Relaxed crystal structures

Ca2RhNbO6 (P21/c), relaxed in r2SCANh:
{"group": "P2_1/n", "cell": {"a": 5.41, "b": 5.56, "c": 7.725, "beta": 89.47}, "sites": [["Ca", "4e", 0.987, 0.0522, 0.2477], ["Rh", "2c", 0.5, 0, 0.5], ["Nb", "2b", 0.5, 0, 0], ["O", "4e", 0.0911, 0.4728, 0.2532], ["O", "4e", 0.6986, 0.2902, 0.0489], ["O", "4e", 0.7057, 0.2996, 0.4555]]}

CaPbAlNbO6 (R3), relaxed in r2SCAN:
{"group": "R3", "cell": {"a": 5.487, "c": 13.387}, "sites": [["Pb", "3a", 0, 0, 0.257], ["Ca", "3a", 0, 0, 0.7596], ["Al", "3a", 0, 0, 0.0071], ["Nb", "3a", 0, 0, 0.5067], ["O", "9b", 0.2181, 0.327, 0.0881], ["O", "9b", 0.8015, 0.6736, 0.9241]]}

AlSn2NbO6 (R3), relaxed in r2SCANh:
{"group": "R3", "cell": {"a": 5.04, "c": 22.006}, "sites": [["Sn", "3a", 0, 0, 0.109], ["Sn", "3a", 0, 0, 0.9088], ["Nb", "3a", 0, 0, 0.342], ["Al", "3a", 0, 0, 0.6759], ["O", "9b", 0.3608, 0.0108, 0.0569], ["O", "9b", 0.6504, 0.0116, 0.9611]]}

SnNbO3F (Pna21), relaxed in r2SCAN:
{"group": "Pna2_1", "cell": {"a": 5.648, "b": 4.982, "c": 12.241}, "sites": [["Sn", "4a", 1.0553, 0.0023, 0.015], ["Nb", "4a", 0.4201, 0.0048, 0.2346], ["O", "4a", 0.378, 0.1597, 0.088], ["O", "4a", 0.0968, 0.7953, 0.1852], ["O", "4a", 0.1607, 0.2846, 0.2825], ["F", "4a", 0.3485, 0.8406, 0.3822]]}

SrNbO3F (Pna21), relaxed in r2SCAN:
{"group": "Pna2_1", "cell": {"a": 5.666, "b": 5.274, "c": 11.189}, "sites": [["Sr", "4a", 1.029, -0.0262, 0.015], ["Nb", "4a", 0.4518, 0.0082, 0.261], ["O", "4a", 0.3818, 0.1587, 0.1216], ["O", "4a", 0.1583, 0.7488, 0.2087], ["O", "4a", 0.1699, 0.2844, 0.344], ["F", "4a", 0.3389, 0.8552, 0.4214]]}
